Relaxed structures from a DFT study of adsorbed atomic H on the (0001) surface of Ru (P63/mmc); unreconstructed, on the vicinal (01-19) surface with terraces 10.5 Å wide on average, between A and B steps in turn, one H per 8.1 Å of step

They can include metastable forms, forms that only their symmetry keeps from distorting, and reference structures, such as a clean host or a free molecule. Many lattices were held, and may come from another functional.

A slab (1 H and 138 Ru atoms), relaxed in PBEsol with the first 69 atoms held:
139
Lattice="8.0601 0 0 4.0301 21.3647 0 0 0 24.2" pbc="T T F"
Ru 2.687 12.112 5.488
Ru 5.373 12.112 5.488
Ru 8.06 12.112 5.488
Ru 1.343 1.81 5.565
Ru 4.03 1.81 5.565
Ru 6.717 1.81 5.565
Ru 4.03 14.392 5.949
Ru 6.717 14.392 5.949
Ru 9.403 14.392 5.949
Ru 2.687 4.09 6.026
Ru 5.373 4.09 6.026
Ru 8.06 4.09 6.026
Ru 5.373 16.673 6.41
Ru 8.06 16.673 6.41
Ru 10.747 16.673 6.41
Ru 1.343 6.371 6.487
Ru 4.03 6.371 6.487
Ru 6.717 6.371 6.487
Ru 2.687 8.651 6.949
Ru 5.373 8.651 6.949
Ru 8.06 8.651 6.949
Ru 4.03 18.954 6.872
Ru 6.717 18.954 6.872
Ru 9.403 18.954 6.872
Ru 5.373 21.234 7.333
Ru 8.06 21.234 7.333
Ru 10.747 21.234 7.333
Ru 4.03 10.932 7.41
Ru 6.717 10.932 7.41
Ru 9.403 10.932 7.41
Ru 2.687 2.15 7.794
Ru 5.373 2.15 7.794
Ru 8.06 2.15 7.794
Ru 2.687 13.213 7.871
Ru 5.373 13.213 7.871
Ru 8.06 13.213 7.871
Ru 1.343 4.431 8.255
Ru 4.03 4.431 8.255
Ru 6.717 4.431 8.255
Ru 4.03 15.493 8.332
Ru 6.717 15.493 8.332
Ru 9.403 15.493 8.332
Ru 2.687 6.711 8.717
Ru 5.373 6.711 8.717
Ru 8.06 6.711 8.717
Ru 5.373 17.774 8.793
Ru 8.06 17.774 8.793
Ru 10.747 17.774 8.793
Ru 4.03 8.992 9.178
Ru 6.717 8.992 9.178
Ru 9.403 8.992 9.178
Ru 4.03 20.054 9.255
Ru 6.717 20.054 9.255
Ru 9.403 20.054 9.255
Ru 2.687 11.272 9.639
Ru 5.373 11.272 9.639
Ru 8.06 11.272 9.639
Ru 1.343 0.97 9.716
Ru 4.03 0.97 9.716
Ru 6.717 0.97 9.716
Ru 4.03 13.553 10.1
Ru 6.717 13.553 10.1
Ru 9.403 13.553 10.1
Ru 2.687 3.251 10.177
Ru 5.373 3.251 10.177
Ru 8.06 3.251 10.177
Ru 5.373 15.834 10.562
Ru 8.06 15.834 10.562
Ru 10.747 15.834 10.562
Ru 1.343 5.53 10.636
Ru 4.03 5.531 10.635
Ru 6.717 5.53 10.636
Ru 4.03 18.12 11.009
Ru 6.717 18.123 11.01
Ru 9.403 18.123 11.01
Ru 2.688 7.819 11.093
Ru 5.372 7.819 11.093
Ru 8.06 7.822 11.093
Ru 5.373 20.413 11.494
Ru 8.06 20.416 11.494
Ru 10.747 20.413 11.494
Ru 4.03 10.112 11.561
Ru 6.717 10.115 11.566
Ru 9.404 10.115 11.566
Ru 2.685 1.31 11.965
Ru 5.375 1.31 11.965
Ru 8.06 1.311 11.965
Ru 2.687 12.384 12.036
Ru 5.373 12.384 12.036
Ru 8.06 12.378 12.034
Ru 1.342 3.585 12.425
Ru 4.03 3.584 12.423
Ru 6.718 3.585 12.425
Ru 4.03 14.661 12.502
Ru 6.717 14.657 12.509
Ru 9.403 14.657 12.509
Ru 2.686 5.86 12.874
Ru 5.374 5.86 12.874
Ru 8.06 5.859 12.871
Ru 5.375 16.929 12.942
Ru 8.06 16.933 12.942
Ru 10.746 16.929 12.942
Ru 4.03 8.136 13.323
Ru 6.718 8.138 13.319
Ru 9.403 8.138 13.319
Ru 4.03 19.215 13.396
Ru 6.718 19.216 13.396
Ru 9.403 19.216 13.396
Ru 2.67 10.466 13.826
Ru 5.391 10.466 13.826
Ru 8.06 10.459 13.834
Ru 1.342 0.161 13.883
Ru 4.03 0.164 13.88
Ru 6.718 0.161 13.883
Ru 4.03 12.762 14.219
Ru 6.732 12.754 14.204
Ru 9.389 12.754 14.204
Ru 2.688 2.425 14.269
Ru 5.372 2.425 14.269
Ru 8.06 2.425 14.271
Ru 5.377 14.998 14.644
Ru 8.06 14.999 14.645
Ru 10.743 14.998 14.644
Ru 1.343 4.685 14.725
Ru 4.03 4.684 14.724
Ru 6.717 4.685 14.725
H 4.03 11.052 15.119
Ru 4.03 17.311 15.096
Ru 6.716 17.315 15.098
Ru 9.404 17.315 15.098
Ru 2.688 6.994 15.159
Ru 5.372 6.994 15.159
Ru 8.06 7.005 15.155
Ru 5.373 19.467 15.499
Ru 8.06 19.467 15.499
Ru 10.747 19.467 15.499
Ru 4.03 9.133 15.6
Ru 6.729 9.145 15.592
Ru 9.391 9.145 15.592

A slab (1 H and 138 Ru atoms), relaxed in PBEsol with the first 69 atoms held:
139
Lattice="8.0601 0 0 4.0301 21.3647 0 0 0 24.2" pbc="T T F"
Ru 2.687 12.112 5.488
Ru 5.373 12.112 5.488
Ru 8.06 12.112 5.488
Ru 1.343 1.81 5.565
Ru 4.03 1.81 5.565
Ru 6.717 1.81 5.565
Ru 4.03 14.392 5.949
Ru 6.717 14.392 5.949
Ru 9.403 14.392 5.949
Ru 2.687 4.09 6.026
Ru 5.373 4.09 6.026
Ru 8.06 4.09 6.026
Ru 5.373 16.673 6.41
Ru 8.06 16.673 6.41
Ru 10.747 16.673 6.41
Ru 1.343 6.371 6.487
Ru 4.03 6.371 6.487
Ru 6.717 6.371 6.487
Ru 2.687 8.651 6.949
Ru 5.373 8.651 6.949
Ru 8.06 8.651 6.949
Ru 4.03 18.954 6.872
Ru 6.717 18.954 6.872
Ru 9.403 18.954 6.872
Ru 5.373 21.234 7.333
Ru 8.06 21.234 7.333
Ru 10.747 21.234 7.333
Ru 4.03 10.932 7.41
Ru 6.717 10.932 7.41
Ru 9.403 10.932 7.41
Ru 2.687 2.15 7.794
Ru 5.373 2.15 7.794
Ru 8.06 2.15 7.794
Ru 2.687 13.213 7.871
Ru 5.373 13.213 7.871
Ru 8.06 13.213 7.871
Ru 1.343 4.431 8.255
Ru 4.03 4.431 8.255
Ru 6.717 4.431 8.255
Ru 4.03 15.493 8.332
Ru 6.717 15.493 8.332
Ru 9.403 15.493 8.332
Ru 2.687 6.711 8.717
Ru 5.373 6.711 8.717
Ru 8.06 6.711 8.717
Ru 5.373 17.774 8.793
Ru 8.06 17.774 8.793
Ru 10.747 17.774 8.793
Ru 4.03 8.992 9.178
Ru 6.717 8.992 9.178
Ru 9.403 8.992 9.178
Ru 4.03 20.054 9.255
Ru 6.717 20.054 9.255
Ru 9.403 20.054 9.255
Ru 2.687 11.272 9.639
Ru 5.373 11.272 9.639
Ru 8.06 11.272 9.639
Ru 1.343 0.97 9.716
Ru 4.03 0.97 9.716
Ru 6.717 0.97 9.716
Ru 4.03 13.553 10.1
Ru 6.717 13.553 10.1
Ru 9.403 13.553 10.1
Ru 2.687 3.251 10.177
Ru 5.373 3.251 10.177
Ru 8.06 3.251 10.177
Ru 5.373 15.834 10.562
Ru 8.06 15.834 10.562
Ru 10.747 15.834 10.562
Ru 1.345 5.531 10.637
Ru 4.029 5.531 10.637
Ru 6.717 5.53 10.637
Ru 4.029 18.121 11.009
Ru 6.717 18.121 11.01
Ru 9.405 18.121 11.009
Ru 2.687 7.819 11.097
Ru 5.371 7.823 11.094
Ru 8.062 7.823 11.094
Ru 5.375 20.413 11.494
Ru 8.059 20.413 11.494
Ru 10.747 20.413 11.493
Ru 4.032 10.115 11.563
Ru 6.717 10.115 11.56
Ru 9.402 10.115 11.563
Ru 2.687 1.309 11.966
Ru 5.373 1.31 11.965
Ru 8.06 1.31 11.965
Ru 2.687 12.387 12.036
Ru 5.373 12.378 12.035
Ru 8.06 12.378 12.035
Ru 1.344 3.586 12.426
Ru 4.03 3.586 12.426
Ru 6.717 3.584 12.424
Ru 4.031 14.654 12.514
Ru 6.717 14.655 12.511
Ru 9.402 14.654 12.514
Ru 2.687 5.865 12.879
Ru 5.373 5.861 12.871
Ru 8.061 5.861 12.871
Ru 5.374 16.929 12.942
Ru 8.06 16.929 12.942
Ru 10.747 16.927 12.944
Ru 4.033 8.142 13.324
Ru 6.717 8.138 13.318
Ru 9.4 8.142 13.324
Ru 4.032 19.213 13.396
Ru 6.717 19.213 13.397
Ru 9.402 19.213 13.396
Ru 2.687 10.484 13.821
Ru 5.381 10.461 13.823
Ru 8.053 10.461 13.823
Ru 1.343 0.16 13.88
Ru 4.031 0.16 13.88
Ru 6.717 0.161 13.882
Ru 6.717 12.745 14.206
Ru 4.037 12.756 14.202
Ru 9.396 12.756 14.202
Ru 2.687 2.426 14.27
Ru 5.375 2.423 14.271
Ru 8.059 2.423 14.271
Ru 5.376 14.998 14.647
Ru 8.057 14.998 14.647
Ru 1.344 4.693 14.725
Ru 4.03 4.693 14.725
Ru 6.717 4.681 14.722
Ru 10.747 14.999 14.65
Ru 4.03 17.311 15.097
Ru 6.717 17.311 15.097
Ru 9.404 17.311 15.097
Ru 2.687 7.008 15.166
Ru 5.378 6.993 15.159
Ru 8.056 6.993 15.159
Ru 5.374 19.463 15.5
Ru 8.06 19.463 15.5
Ru 10.747 19.465 15.498
Ru 4.068 9.153 15.604
Ru 6.717 9.155 15.579
Ru 9.366 9.153 15.604
H 2.687 10.417 15.72

A slab (1 H and 138 Ru atoms), relaxed in PBEsol with the first 69 atoms held:
139
Lattice="8.0601 0 0 4.0301 21.3647 0 0 0 24.2" pbc="T T F"
Ru 2.687 12.112 5.488
Ru 5.373 12.112 5.488
Ru 8.06 12.112 5.488
Ru 1.343 1.81 5.565
Ru 4.03 1.81 5.565
Ru 6.717 1.81 5.565
Ru 4.03 14.392 5.949
Ru 6.717 14.392 5.949
Ru 9.403 14.392 5.949
Ru 2.687 4.09 6.026
Ru 5.373 4.09 6.026
Ru 8.06 4.09 6.026
Ru 5.373 16.673 6.41
Ru 8.06 16.673 6.41
Ru 10.747 16.673 6.41
Ru 1.343 6.371 6.487
Ru 4.03 6.371 6.487
Ru 6.717 6.371 6.487
Ru 2.687 8.651 6.949
Ru 5.373 8.651 6.949
Ru 8.06 8.651 6.949
Ru 4.03 18.954 6.872
Ru 6.717 18.954 6.872
Ru 9.403 18.954 6.872
Ru 5.373 21.234 7.333
Ru 8.06 21.234 7.333
Ru 10.747 21.234 7.333
Ru 4.03 10.932 7.41
Ru 6.717 10.932 7.41
Ru 9.403 10.932 7.41
Ru 2.687 2.15 7.794
Ru 5.373 2.15 7.794
Ru 8.06 2.15 7.794
Ru 2.687 13.213 7.871
Ru 5.373 13.213 7.871
Ru 8.06 13.213 7.871
Ru 1.343 4.431 8.255
Ru 4.03 4.431 8.255
Ru 6.717 4.431 8.255
Ru 4.03 15.493 8.332
Ru 6.717 15.493 8.332
Ru 9.403 15.493 8.332
Ru 2.687 6.711 8.717
Ru 5.373 6.711 8.717
Ru 8.06 6.711 8.717
Ru 5.373 17.774 8.793
Ru 8.06 17.774 8.793
Ru 10.747 17.774 8.793
Ru 4.03 8.992 9.178
Ru 6.717 8.992 9.178
Ru 9.403 8.992 9.178
Ru 4.03 20.054 9.255
Ru 6.717 20.054 9.255
Ru 9.403 20.054 9.255
Ru 2.687 11.272 9.639
Ru 5.373 11.272 9.639
Ru 8.06 11.272 9.639
Ru 1.343 0.97 9.716
Ru 4.03 0.97 9.716
Ru 6.717 0.97 9.716
Ru 4.03 13.553 10.1
Ru 6.717 13.553 10.1
Ru 9.403 13.553 10.1
Ru 2.687 3.251 10.177
Ru 5.373 3.251 10.177
Ru 8.06 3.251 10.177
Ru 5.373 15.834 10.562
Ru 8.06 15.834 10.562
Ru 10.747 15.834 10.562
Ru 1.344 5.531 10.637
Ru 4.03 5.532 10.636
Ru 6.717 5.531 10.637
Ru 4.03 18.115 11.017
Ru 6.715 18.12 11.009
Ru 9.406 18.12 11.009
Ru 2.686 7.82 11.092
Ru 5.374 7.82 11.092
Ru 8.06 7.823 11.092
Ru 5.374 20.411 11.499
Ru 8.06 20.424 11.483
Ru 10.746 20.411 11.499
Ru 4.03 10.113 11.559
Ru 6.717 10.116 11.558
Ru 9.404 10.116 11.558
Ru 2.685 1.312 11.971
Ru 5.375 1.312 11.971
Ru 8.06 1.31 11.972
Ru 2.689 12.38 12.036
Ru 5.372 12.38 12.036
Ru 8.06 12.379 12.034
Ru 1.341 3.588 12.426
Ru 4.03 3.586 12.425
Ru 6.719 3.588 12.426
Ru 4.03 14.653 12.512
Ru 6.719 14.655 12.512
Ru 9.402 14.655 12.512
Ru 2.685 5.865 12.874
Ru 5.375 5.865 12.874
Ru 8.06 5.867 12.875
Ru 5.378 16.929 12.944
Ru 8.06 16.928 12.948
Ru 10.742 16.929 12.944
Ru 4.03 8.138 13.319
Ru 6.716 8.142 13.32
Ru 9.404 8.142 13.32
Ru 4.03 19.217 13.42
Ru 6.726 19.217 13.386
Ru 9.394 19.217 13.386
Ru 2.687 10.463 13.822
Ru 5.373 10.463 13.822
Ru 8.06 10.467 13.826
Ru 1.343 0.158 13.876
Ru 4.03 0.165 13.88
Ru 6.717 0.158 13.876
Ru 4.03 12.744 14.206
Ru 6.72 12.739 14.203
Ru 9.401 12.739 14.203
Ru 2.687 2.432 14.271
Ru 5.373 2.432 14.271
Ru 8.06 2.429 14.273
Ru 5.375 14.993 14.647
Ru 8.06 14.986 14.648
Ru 10.745 14.993 14.647
Ru 1.341 4.693 14.726
Ru 4.03 4.695 14.723
Ru 6.719 4.693 14.726
Ru 4.03 17.288 15.096
Ru 6.717 17.315 15.102
Ru 9.403 17.315 15.102
Ru 2.688 7.01 15.161
Ru 5.373 7.01 15.161
Ru 8.06 7.013 15.162
Ru 5.353 19.447 15.536
Ru 10.767 19.447 15.536
Ru 8.06 19.476 15.49
Ru 4.03 9.167 15.581
Ru 6.717 9.169 15.584
Ru 9.404 9.169 15.584
H 4.03 19.911 16.671

A slab (1 H and 138 Ru atoms), relaxed in PBEsol with the first 69 atoms held:
139
Lattice="8.0601 0 0 4.0301 21.3647 0 0 0 24.2" pbc="T T F"
Ru 2.687 12.112 5.488
Ru 5.373 12.112 5.488
Ru 8.06 12.112 5.488
Ru 1.343 1.81 5.565
Ru 4.03 1.81 5.565
Ru 6.717 1.81 5.565
Ru 4.03 14.392 5.949
Ru 6.717 14.392 5.949
Ru 9.403 14.392 5.949
Ru 2.687 4.09 6.026
Ru 5.373 4.09 6.026
Ru 8.06 4.09 6.026
Ru 5.373 16.673 6.41
Ru 8.06 16.673 6.41
Ru 10.747 16.673 6.41
Ru 1.343 6.371 6.487
Ru 4.03 6.371 6.487
Ru 6.717 6.371 6.487
Ru 2.687 8.651 6.949
Ru 5.373 8.651 6.949
Ru 8.06 8.651 6.949
Ru 4.03 18.954 6.872
Ru 6.717 18.954 6.872
Ru 9.403 18.954 6.872
Ru 5.373 21.234 7.333
Ru 8.06 21.234 7.333
Ru 10.747 21.234 7.333
Ru 4.03 10.932 7.41
Ru 6.717 10.932 7.41
Ru 9.403 10.932 7.41
Ru 2.687 2.15 7.794
Ru 5.373 2.15 7.794
Ru 8.06 2.15 7.794
Ru 2.687 13.213 7.871
Ru 5.373 13.213 7.871
Ru 8.06 13.213 7.871
Ru 1.343 4.431 8.255
Ru 4.03 4.431 8.255
Ru 6.717 4.431 8.255
Ru 4.03 15.493 8.332
Ru 6.717 15.493 8.332
Ru 9.403 15.493 8.332
Ru 2.687 6.711 8.717
Ru 5.373 6.711 8.717
Ru 8.06 6.711 8.717
Ru 5.373 17.774 8.793
Ru 8.06 17.774 8.793
Ru 10.747 17.774 8.793
Ru 4.03 8.992 9.178
Ru 6.717 8.992 9.178
Ru 9.403 8.992 9.178
Ru 4.03 20.054 9.255
Ru 6.717 20.054 9.255
Ru 9.403 20.054 9.255
Ru 2.687 11.272 9.639
Ru 5.373 11.272 9.639
Ru 8.06 11.272 9.639
Ru 1.343 0.97 9.716
Ru 4.03 0.97 9.716
Ru 6.717 0.97 9.716
Ru 4.03 13.553 10.1
Ru 6.717 13.553 10.1
Ru 9.403 13.553 10.1
Ru 2.687 3.251 10.177
Ru 5.373 3.251 10.177
Ru 8.06 3.251 10.177
Ru 5.373 15.834 10.562
Ru 8.06 15.834 10.562
Ru 10.747 15.834 10.562
Ru 1.343 5.529 10.645
Ru 4.031 5.531 10.638
Ru 6.716 5.531 10.638
Ru 4.029 18.12 11.009
Ru 6.717 18.12 11.009
Ru 9.403 18.121 11.01
Ru 2.687 7.821 11.095
Ru 5.373 7.82 11.092
Ru 8.06 7.821 11.095
Ru 5.373 20.413 11.493
Ru 8.059 20.412 11.495
Ru 10.748 20.412 11.495
Ru 4.03 10.114 11.557
Ru 6.716 10.114 11.557
Ru 9.403 10.116 11.56
Ru 2.688 1.309 11.975
Ru 5.373 1.309 11.968
Ru 8.059 1.309 11.975
Ru 2.687 12.38 12.036
Ru 5.373 12.379 12.035
Ru 8.06 12.38 12.036
Ru 1.343 3.579 12.407
Ru 4.027 3.585 12.425
Ru 6.72 3.585 12.425
Ru 4.03 14.653 12.513
Ru 6.716 14.653 12.513
Ru 9.403 14.653 12.512
Ru 2.696 5.874 12.865
Ru 5.373 5.853 12.893
Ru 8.051 5.874 12.865
Ru 5.373 16.926 12.942
Ru 8.06 16.925 12.943
Ru 10.746 16.925 12.943
Ru 4.028 8.144 13.328
Ru 6.719 8.144 13.328
Ru 9.403 8.14 13.321
Ru 4.03 19.212 13.396
Ru 6.716 19.212 13.396
Ru 9.403 19.21 13.395
Ru 2.687 10.468 13.826
Ru 5.373 10.464 13.824
Ru 8.06 10.468 13.826
Ru 1.343 0.155 13.882
Ru 4.031 0.16 13.884
Ru 6.716 0.16 13.884
Ru 4.03 12.737 14.204
Ru 6.717 12.737 14.204
Ru 9.403 12.74 14.204
Ru 2.689 2.416 14.267
Ru 5.373 2.426 14.274
Ru 8.058 2.416 14.267
Ru 5.373 14.995 14.647
Ru 8.059 14.994 14.649
Ru 10.748 14.994 14.649
Ru 1.343 4.693 14.73
Ru 4.04 4.692 14.726
Ru 6.707 4.692 14.726
Ru 4.03 17.306 15.096
Ru 6.717 17.306 15.096
Ru 9.403 17.306 15.098
Ru 2.692 7.019 15.161
Ru 5.373 7.016 15.161
Ru 8.055 7.019 15.161
Ru 5.373 19.461 15.5
Ru 8.06 19.461 15.498
Ru 10.747 19.461 15.498
Ru 4.028 9.172 15.588
Ru 6.719 9.172 15.588
Ru 9.403 9.172 15.585
H 1.343 4.36 16.333

A slab (1 H and 138 Ru atoms), relaxed in PBEsol with the first 69 atoms held:
139
Lattice="8.0601 0 0 4.0301 21.3647 0 0 0 24.2" pbc="T T F"
Ru 2.687 12.112 5.488
Ru 5.373 12.112 5.488
Ru 8.06 12.112 5.488
Ru 1.343 1.81 5.565
Ru 4.03 1.81 5.565
Ru 6.717 1.81 5.565
Ru 4.03 14.392 5.949
Ru 6.717 14.392 5.949
Ru 9.403 14.392 5.949
Ru 2.687 4.09 6.026
Ru 5.373 4.09 6.026
Ru 8.06 4.09 6.026
Ru 5.373 16.673 6.41
Ru 8.06 16.673 6.41
Ru 10.747 16.673 6.41
Ru 1.343 6.371 6.487
Ru 4.03 6.371 6.487
Ru 6.717 6.371 6.487
Ru 2.687 8.651 6.949
Ru 5.373 8.651 6.949
Ru 8.06 8.651 6.949
Ru 4.03 18.954 6.872
Ru 6.717 18.954 6.872
Ru 9.403 18.954 6.872
Ru 5.373 21.234 7.333
Ru 8.06 21.234 7.333
Ru 10.747 21.234 7.333
Ru 4.03 10.932 7.41
Ru 6.717 10.932 7.41
Ru 9.403 10.932 7.41
Ru 2.687 2.15 7.794
Ru 5.373 2.15 7.794
Ru 8.06 2.15 7.794
Ru 2.687 13.213 7.871
Ru 5.373 13.213 7.871
Ru 8.06 13.213 7.871
Ru 1.343 4.431 8.255
Ru 4.03 4.431 8.255
Ru 6.717 4.431 8.255
Ru 4.03 15.493 8.332
Ru 6.717 15.493 8.332
Ru 9.403 15.493 8.332
Ru 2.687 6.711 8.717
Ru 5.373 6.711 8.717
Ru 8.06 6.711 8.717
Ru 5.373 17.774 8.793
Ru 8.06 17.774 8.793
Ru 10.747 17.774 8.793
Ru 4.03 8.992 9.178
Ru 6.717 8.992 9.178
Ru 9.403 8.992 9.178
Ru 4.03 20.054 9.255
Ru 6.717 20.054 9.255
Ru 9.403 20.054 9.255
Ru 2.687 11.272 9.639
Ru 5.373 11.272 9.639
Ru 8.06 11.272 9.639
Ru 1.343 0.97 9.716
Ru 4.03 0.97 9.716
Ru 6.717 0.97 9.716
Ru 4.03 13.553 10.1
Ru 6.717 13.553 10.1
Ru 9.403 13.553 10.1
Ru 2.687 3.251 10.177
Ru 5.373 3.251 10.177
Ru 8.06 3.251 10.177
Ru 5.373 15.834 10.562
Ru 8.06 15.834 10.562
Ru 10.747 15.834 10.562
Ru 1.343 5.532 10.636
Ru 4.031 5.532 10.636
Ru 6.717 5.53 10.637
Ru 4.028 18.12 11.011
Ru 6.717 18.122 11.01
Ru 9.405 18.12 11.011
Ru 2.687 7.82 11.093
Ru 5.373 7.823 11.092
Ru 8.06 7.823 11.092
Ru 5.374 20.415 11.492
Ru 8.06 20.415 11.492
Ru 10.747 20.411 11.493
Ru 4.029 10.115 11.559
Ru 6.717 10.115 11.558
Ru 9.404 10.115 11.559
Ru 2.687 1.318 11.967
Ru 5.374 1.313 11.973
Ru 8.06 1.313 11.973
Ru 2.687 12.381 12.035
Ru 5.373 12.379 12.035
Ru 8.061 12.379 12.035
Ru 1.342 3.589 12.425
Ru 4.032 3.589 12.425
Ru 6.717 3.586 12.432
Ru 4.028 14.652 12.512
Ru 6.717 14.654 12.511
Ru 9.405 14.652 12.512
Ru 2.687 5.866 12.875
Ru 5.375 5.868 12.875
Ru 8.058 5.868 12.875
Ru 5.374 16.926 12.943
Ru 8.06 16.926 12.943
Ru 10.747 16.921 12.944
Ru 4.031 8.141 13.32
Ru 6.717 8.143 13.318
Ru 9.403 8.141 13.32
Ru 4.029 19.216 13.4
Ru 6.717 19.197 13.383
Ru 9.404 19.216 13.4
Ru 2.687 10.466 13.823
Ru 5.372 10.465 13.823
Ru 8.061 10.465 13.823
Ru 1.342 0.175 13.889
Ru 4.031 0.175 13.889
Ru 6.717 0.154 13.872
Ru 4.031 12.737 14.205
Ru 6.717 12.74 14.201
Ru 9.403 12.737 14.205
Ru 2.687 2.449 14.271
Ru 5.371 2.434 14.273
Ru 8.062 2.434 14.273
Ru 5.378 14.993 14.647
Ru 8.056 14.993 14.647
Ru 10.747 14.981 14.649
Ru 1.343 4.698 14.725
Ru 4.03 4.698 14.725
Ru 6.717 4.696 14.729
Ru 4.022 17.305 15.095
Ru 6.717 17.301 15.099
Ru 9.411 17.305 15.095
Ru 2.687 7.013 15.161
Ru 5.373 7.014 15.162
Ru 8.06 7.014 15.162
H 6.717 20.897 15.339
Ru 5.378 19.454 15.505
Ru 8.055 19.454 15.505
Ru 10.747 19.453 15.503
Ru 4.031 9.17 15.584
Ru 6.717 9.171 15.58
Ru 9.403 9.17 15.584

A slab (1 H and 138 Ru atoms), relaxed in PBEsol with the first 69 atoms held:
139
Lattice="8.0601 0 0 4.0301 21.3647 0 0 0 24.2" pbc="T T F"
Ru 2.687 12.112 5.488
Ru 5.373 12.112 5.488
Ru 8.06 12.112 5.488
Ru 1.343 1.81 5.565
Ru 4.03 1.81 5.565
Ru 6.717 1.81 5.565
Ru 4.03 14.392 5.949
Ru 6.717 14.392 5.949
Ru 9.403 14.392 5.949
Ru 2.687 4.09 6.026
Ru 5.373 4.09 6.026
Ru 8.06 4.09 6.026
Ru 5.373 16.673 6.41
Ru 8.06 16.673 6.41
Ru 10.747 16.673 6.41
Ru 1.343 6.371 6.487
Ru 4.03 6.371 6.487
Ru 6.717 6.371 6.487
Ru 2.687 8.651 6.949
Ru 5.373 8.651 6.949
Ru 8.06 8.651 6.949
Ru 4.03 18.954 6.872
Ru 6.717 18.954 6.872
Ru 9.403 18.954 6.872
Ru 5.373 21.234 7.333
Ru 8.06 21.234 7.333
Ru 10.747 21.234 7.333
Ru 4.03 10.932 7.41
Ru 6.717 10.932 7.41
Ru 9.403 10.932 7.41
Ru 2.687 2.15 7.794
Ru 5.373 2.15 7.794
Ru 8.06 2.15 7.794
Ru 2.687 13.213 7.871
Ru 5.373 13.213 7.871
Ru 8.06 13.213 7.871
Ru 1.343 4.431 8.255
Ru 4.03 4.431 8.255
Ru 6.717 4.431 8.255
Ru 4.03 15.493 8.332
Ru 6.717 15.493 8.332
Ru 9.403 15.493 8.332
Ru 2.687 6.711 8.717
Ru 5.373 6.711 8.717
Ru 8.06 6.711 8.717
Ru 5.373 17.774 8.793
Ru 8.06 17.774 8.793
Ru 10.747 17.774 8.793
Ru 4.03 8.992 9.178
Ru 6.717 8.992 9.178
Ru 9.403 8.992 9.178
Ru 4.03 20.054 9.255
Ru 6.717 20.054 9.255
Ru 9.403 20.054 9.255
Ru 2.687 11.272 9.639
Ru 5.373 11.272 9.639
Ru 8.06 11.272 9.639
Ru 1.343 0.97 9.716
Ru 4.03 0.97 9.716
Ru 6.717 0.97 9.716
Ru 4.03 13.553 10.1
Ru 6.717 13.553 10.1
Ru 9.403 13.553 10.1
Ru 2.687 3.251 10.177
Ru 5.373 3.251 10.177
Ru 8.06 3.251 10.177
Ru 5.373 15.834 10.562
Ru 8.06 15.834 10.562
Ru 10.747 15.834 10.562
Ru 1.343 5.531 10.637
Ru 4.03 5.53 10.637
Ru 6.717 5.53 10.637
Ru 4.027 18.117 11.005
Ru 6.719 18.117 11.005
Ru 9.403 18.117 11.016
Ru 2.686 7.82 11.093
Ru 5.373 7.821 11.092
Ru 8.061 7.82 11.093
Ru 5.373 20.416 11.491
Ru 8.059 20.414 11.503
Ru 10.748 20.414 11.503
Ru 4.029 10.114 11.558
Ru 6.718 10.114 11.558
Ru 9.403 10.116 11.559
Ru 2.687 1.312 11.966
Ru 5.373 1.312 11.969
Ru 8.059 1.312 11.966
Ru 2.686 12.38 12.036
Ru 5.373 12.377 12.037
Ru 8.061 12.38 12.036
Ru 1.343 3.587 12.424
Ru 4.03 3.585 12.427
Ru 6.717 3.585 12.427
Ru 4.03 14.654 12.513
Ru 6.717 14.654 12.513
Ru 9.403 14.651 12.512
Ru 2.686 5.864 12.875
Ru 5.373 5.865 12.876
Ru 8.061 5.864 12.875
Ru 8.057 16.924 12.943
Ru 10.75 16.924 12.943
Ru 5.373 16.926 12.95
Ru 4.031 8.141 13.319
Ru 6.716 8.141 13.319
Ru 9.403 8.14 13.322
Ru 4.039 19.214 13.376
Ru 6.707 19.214 13.376
Ru 9.403 19.214 13.408
Ru 2.688 10.466 13.826
Ru 5.373 10.459 13.822
Ru 8.059 10.466 13.826
Ru 1.343 0.164 13.883
Ru 4.024 0.165 13.884
Ru 6.722 0.165 13.884
Ru 4.03 12.738 14.203
Ru 6.717 12.738 14.203
Ru 9.403 12.74 14.205
Ru 2.688 2.427 14.272
Ru 5.373 2.425 14.276
Ru 8.058 2.427 14.272
Ru 5.373 14.992 14.649
Ru 8.055 14.997 14.646
Ru 10.752 14.997 14.646
Ru 1.343 4.694 14.726
Ru 4.029 4.694 14.725
Ru 6.718 4.694 14.725
Ru 4.032 17.309 15.095
Ru 6.715 17.309 15.095
Ru 9.403 17.304 15.114
Ru 2.687 7.009 15.162
Ru 5.373 7.009 15.161
Ru 8.06 7.009 15.162
Ru 5.373 19.476 15.477
Ru 8.047 19.469 15.518
Ru 10.76 19.469 15.518
Ru 4.029 9.166 15.584
Ru 6.717 9.166 15.584
Ru 9.403 9.169 15.585
H 9.403 18.698 16.545
